Relaxed structures from a DFT study of atomic F adsorbed on Ru(0001) precovered with 7.9 O per nm²

They can include metastable forms and reference structures, such as a clean host or a free molecule. Learned potentials proposed many of the starting structures, and made any amorphous part.

A slab (FO8Ru64), relaxed in rev-vdW-DF2 with the first 32 atoms held:
73
Lattice="10.8425 0 0 -5.4212 9.3898 0 0 0 22.5" pbc="T T F"
Ru 0 1.565 6
Ru 2.711 1.565 6
Ru 5.421 1.565 6
Ru 8.132 1.565 6
Ru -1.355 3.912 6
Ru 1.355 3.912 6
Ru 4.066 3.912 6
Ru 6.777 3.912 6
Ru -2.711 6.26 6
Ru 0 6.26 6
Ru 2.711 6.26 6
Ru 5.421 6.26 6
Ru -4.066 8.607 6
Ru -1.355 8.607 6
Ru 1.355 8.607 6
Ru 4.066 8.607 6
Ru 1.355 0.783 8.138
Ru 4.066 0.783 8.138
Ru 6.777 0.783 8.138
Ru 9.487 0.783 8.138
Ru 0 3.13 8.138
Ru 2.711 3.13 8.138
Ru 5.421 3.13 8.138
Ru 8.132 3.13 8.138
Ru -1.355 5.477 8.138
Ru 1.355 5.477 8.138
Ru 4.066 5.477 8.138
Ru 6.777 5.477 8.138
Ru -2.711 7.825 8.138
Ru 0 7.825 8.138
Ru 2.711 7.825 8.138
Ru 5.421 7.825 8.138
Ru 0.003 1.585 10.304
Ru 2.72 1.575 10.324
Ru 5.425 1.571 10.252
Ru 8.12 1.572 10.292
Ru -1.342 3.898 10.253
Ru 1.351 3.893 10.257
Ru 4.071 3.901 10.258
Ru 6.773 3.904 10.285
Ru -2.715 6.274 10.281
Ru -0.016 6.267 10.3
Ru 2.719 6.275 10.297
Ru 5.412 6.28 10.274
Ru -4.063 8.6 10.256
Ru -1.357 8.595 10.261
Ru 1.363 8.594 10.26
Ru 4.066 8.592 10.255
Ru 6.759 5.495 12.337
Ru 1.366 0.836 12.38
Ru 6.782 0.839 12.441
Ru 9.476 0.83 12.368
Ru 0.012 3.073 12.445
Ru 2.669 3.112 12.436
Ru 5.478 3.116 12.409
Ru 8.089 3.1 12.371
Ru -1.389 5.524 12.364
Ru 1.348 5.529 12.375
Ru 4.081 5.533 12.358
Ru -2.676 7.795 12.405
Ru -0.008 7.758 12.446
Ru 2.721 7.777 12.433
Ru 5.386 7.801 12.413
Ru 4.063 0.809 12.459
O -1.443 3.942 13.572
O 1.335 4.009 13.645
O 4.099 3.999 13.574
O -4.063 8.641 13.573
O 1.375 8.572 13.631
O 4.064 8.686 13.627
O 5.441 1.604 13.707
O -1.361 8.563 13.665
F 6.773 5.497 14.265

A slab (FO8Ru64), relaxed in rev-vdW-DF2 with the first 32 atoms held:
73
Lattice="10.8425 0 0 -5.4212 9.3898 0 0 0 22.5" pbc="T T F"
Ru 0 1.565 6
Ru 2.711 1.565 6
Ru 5.421 1.565 6
Ru 8.132 1.565 6
Ru -1.355 3.912 6
Ru 1.355 3.912 6
Ru 4.066 3.912 6
Ru 6.777 3.912 6
Ru -2.711 6.26 6
Ru 0 6.26 6
Ru 2.711 6.26 6
Ru 5.421 6.26 6
Ru -4.066 8.607 6
Ru -1.355 8.607 6
Ru 1.355 8.607 6
Ru 4.066 8.607 6
Ru 1.355 0.783 8.138
Ru 4.066 0.783 8.138
Ru 6.777 0.783 8.138
Ru 9.487 0.783 8.138
Ru 0 3.13 8.138
Ru 2.711 3.13 8.138
Ru 5.421 3.13 8.138
Ru 8.132 3.13 8.138
Ru -1.355 5.477 8.138
Ru 1.355 5.477 8.138
Ru 4.066 5.477 8.138
Ru 6.777 5.477 8.138
Ru -2.711 7.825 8.138
Ru 0 7.825 8.138
Ru 2.711 7.825 8.138
Ru 5.421 7.825 8.138
Ru -0.004 1.562 10.265
Ru 2.715 1.588 10.288
Ru 5.415 1.594 10.278
Ru 8.13 1.575 10.27
Ru -1.358 3.903 10.276
Ru 1.373 3.907 10.284
Ru 4.069 3.892 10.253
Ru 6.777 3.906 10.28
Ru -2.728 6.275 10.279
Ru 0.006 6.275 10.255
Ru 2.685 6.275 10.317
Ru 5.432 6.275 10.3
Ru -4.068 8.594 10.252
Ru -1.344 8.599 10.263
Ru 1.356 8.591 10.268
Ru 4.07 8.587 10.281
Ru 6.756 0.803 12.344
Ru -1.364 5.513 12.342
Ru 1.371 0.814 12.352
Ru 4.067 0.839 12.355
Ru 9.48 0.861 12.38
Ru -0.056 3.073 12.371
Ru 2.754 3.076 12.425
Ru 5.402 3.088 12.437
Ru 8.204 3.103 12.382
Ru 1.329 5.508 12.426
Ru 4.056 5.522 12.375
Ru 6.815 5.529 12.373
Ru -2.754 7.809 12.426
Ru 2.718 7.796 12.442
Ru 5.441 7.767 12.441
Ru 0.015 7.818 12.478
O 1.322 3.843 13.567
O 6.851 3.945 13.565
O 4.076 4.008 13.646
O 4.085 8.643 13.593
O -4.076 8.686 13.638
O -1.393 8.706 13.605
O 1.395 8.716 13.647
O -0.088 6.187 13.687
F 9.491 2.319 14.051

A slab (FO8Ru64), relaxed in rev-vdW-DF2 with the first 32 atoms held:
73
Lattice="10.8425 0 0 -5.4212 9.3898 0 0 0 22.5" pbc="T T F"
Ru 0 1.565 6
Ru 2.711 1.565 6
Ru 5.421 1.565 6
Ru 8.132 1.565 6
Ru -1.355 3.912 6
Ru 1.355 3.912 6
Ru 4.066 3.912 6
Ru 6.777 3.912 6
Ru -2.711 6.26 6
Ru 0 6.26 6
Ru 2.711 6.26 6
Ru 5.421 6.26 6
Ru -4.066 8.607 6
Ru -1.355 8.607 6
Ru 1.355 8.607 6
Ru 4.066 8.607 6
Ru 1.355 0.783 8.138
Ru 4.066 0.783 8.138
Ru 6.777 0.783 8.138
Ru 9.487 0.783 8.138
Ru 0 3.13 8.138
Ru 2.711 3.13 8.138
Ru 5.421 3.13 8.138
Ru 8.132 3.13 8.138
Ru -1.355 5.477 8.138
Ru 1.355 5.477 8.138
Ru 4.066 5.477 8.138
Ru 6.777 5.477 8.138
Ru -2.711 7.825 8.138
Ru 0 7.825 8.138
Ru 2.711 7.825 8.138
Ru 5.421 7.825 8.138
Ru 5.409 1.569 10.243
Ru -1.345 3.9 10.249
Ru -0.016 1.59 10.287
Ru 2.727 1.573 10.288
Ru 8.144 1.582 10.282
Ru 1.355 3.901 10.277
Ru 4.064 3.894 10.286
Ru 6.782 3.911 10.256
Ru -2.733 6.28 10.319
Ru 0.008 6.254 10.271
Ru 2.703 6.266 10.264
Ru 5.424 6.278 10.252
Ru -4.071 8.588 10.259
Ru -1.361 8.601 10.282
Ru 1.352 8.603 10.274
Ru 4.074 8.605 10.287
Ru 4.088 5.472 12.341
Ru 1.362 0.802 12.352
Ru 4.061 0.838 12.434
Ru 6.794 0.809 12.353
Ru 9.448 0.841 12.365
Ru -0.009 3.071 12.446
Ru 2.768 3.107 12.376
Ru 5.373 3.112 12.423
Ru 8.199 3.11 12.419
Ru -1.375 5.495 12.362
Ru 1.401 5.547 12.378
Ru 6.759 5.509 12.42
Ru 0.058 7.749 12.379
Ru -2.712 7.795 12.43
Ru 2.622 7.823 12.378
Ru 5.442 7.824 12.484
O 1.448 3.916 13.569
O 6.792 3.901 13.595
O -1.289 8.559 13.58
O 3.951 8.694 13.579
O 5.495 1.527 13.659
O -1.324 4.003 13.658
O 5.334 6.191 13.681
O -4.022 8.724 13.664
F 1.375 7.027 14.05

A slab (FO8Ru64), relaxed in rev-vdW-DF2 with the first 32 atoms held:
73
Lattice="10.8425 0 0 -5.4212 9.3898 0 0 0 22.5" pbc="T T F"
Ru 0 1.565 6
Ru 2.711 1.565 6
Ru 5.421 1.565 6
Ru 8.132 1.565 6
Ru -1.355 3.912 6
Ru 1.355 3.912 6
Ru 4.066 3.912 6
Ru 6.777 3.912 6
Ru -2.711 6.26 6
Ru 0 6.26 6
Ru 2.711 6.26 6
Ru 5.421 6.26 6
Ru -4.066 8.607 6
Ru -1.355 8.607 6
Ru 1.355 8.607 6
Ru 4.066 8.607 6
Ru 1.355 0.783 8.138
Ru 4.066 0.783 8.138
Ru 6.777 0.783 8.138
Ru 9.487 0.783 8.138
Ru 0 3.13 8.138
Ru 2.711 3.13 8.138
Ru 5.421 3.13 8.138
Ru 8.132 3.13 8.138
Ru -1.355 5.477 8.138
Ru 1.355 5.477 8.138
Ru 4.066 5.477 8.138
Ru 6.777 5.477 8.138
Ru -2.711 7.825 8.138
Ru 0 7.825 8.138
Ru 2.711 7.825 8.138
Ru 5.421 7.825 8.138
Ru 0.01 1.581 10.239
Ru 1.354 8.601 10.249
Ru 2.692 1.571 10.289
Ru 5.431 1.57 10.303
Ru 8.126 1.578 10.288
Ru -1.35 3.908 10.255
Ru 1.354 3.902 10.281
Ru 4.07 3.906 10.256
Ru 6.773 3.905 10.257
Ru -2.715 6.265 10.324
Ru -0.006 6.277 10.282
Ru 2.716 6.265 10.283
Ru 5.405 6.258 10.254
Ru -4.06 8.605 10.257
Ru -1.345 8.589 10.252
Ru 4.072 8.595 10.289
Ru 1.351 5.481 12.338
Ru 1.34 0.838 12.417
Ru 4.057 0.823 12.366
Ru 6.824 0.833 12.372
Ru 9.476 0.784 12.358
Ru 5.432 3.05 12.449
Ru 0.051 3.119 12.411
Ru 2.676 3.095 12.364
Ru 8.077 3.117 12.414
Ru -1.349 5.536 12.371
Ru 4.024 5.532 12.431
Ru -2.667 7.801 12.426
Ru -0.036 7.798 12.421
Ru 2.775 7.821 12.366
Ru 5.376 7.789 12.407
Ru 6.771 5.492 12.465
O 3.959 3.864 13.599
O -1.325 3.996 13.568
O -4.065 8.61 13.592
O 1.442 8.622 13.558
O -0.08 1.539 13.66
O 6.774 3.879 13.688
O 5.378 6.279 13.698
O -1.337 8.707 13.651
F 1.333 5.512 14.266

A slab (FO8Ru64), relaxed in rev-vdW-DF2 with the first 32 atoms held:
73
Lattice="10.8425 0 0 -5.4212 9.3898 0 0 0 22.5" pbc="T T F"
Ru 0 1.565 6
Ru 2.711 1.565 6
Ru 5.421 1.565 6
Ru 8.132 1.565 6
Ru -1.355 3.912 6
Ru 1.355 3.912 6
Ru 4.066 3.912 6
Ru 6.777 3.912 6
Ru -2.711 6.26 6
Ru 0 6.26 6
Ru 2.711 6.26 6
Ru 5.421 6.26 6
Ru -4.066 8.607 6
Ru -1.355 8.607 6
Ru 1.355 8.607 6
Ru 4.066 8.607 6
Ru 1.355 0.783 8.138
Ru 4.066 0.783 8.138
Ru 6.777 0.783 8.138
Ru 9.487 0.783 8.138
Ru 0 3.13 8.138
Ru 2.711 3.13 8.138
Ru 5.421 3.13 8.138
Ru 8.132 3.13 8.138
Ru -1.355 5.477 8.138
Ru 1.355 5.477 8.138
Ru 4.066 5.477 8.138
Ru 6.777 5.477 8.138
Ru -2.711 7.825 8.138
Ru 0 7.825 8.138
Ru 2.711 7.825 8.138
Ru 5.421 7.825 8.138
Ru -0.006 1.538 10.241
Ru 2.713 1.551 10.26
Ru 5.418 1.559 10.255
Ru 8.151 1.558 10.253
Ru -1.353 3.921 10.289
Ru 1.362 3.9 10.273
Ru 4.06 3.926 10.261
Ru 6.766 3.938 10.326
Ru 5.42 6.248 10.263
Ru -2.719 6.257 10.251
Ru -0.013 6.254 10.261
Ru 2.734 6.259 10.264
Ru -4.065 8.617 10.311
Ru -1.359 8.604 10.302
Ru 1.36 8.622 10.253
Ru 4.058 8.625 10.298
Ru 1.297 5.425 12.329
Ru 2.641 7.817 12.329
Ru 0.082 7.852 12.325
Ru 1.356 0.749 12.432
Ru 4.061 0.718 12.434
Ru 6.781 0.777 12.367
Ru 9.502 0.759 12.428
Ru 0.012 3.224 12.431
Ru 2.729 3.164 12.435
Ru 5.423 3.168 12.439
Ru 8.104 3.168 12.379
Ru -1.275 5.42 12.436
Ru 4.02 5.478 12.419
Ru 6.822 5.457 12.441
Ru -2.684 7.87 12.383
Ru 5.39 7.88 12.375
O 2.705 1.532 13.646
O 5.443 1.507 13.623
O 0.008 1.586 13.632
O 8.128 1.609 13.601
O -2.633 6.338 13.614
O 5.401 6.363 13.598
O 4.055 3.96 13.697
O 0.073 4.736 13.797
F 1.343 7.733 14.061
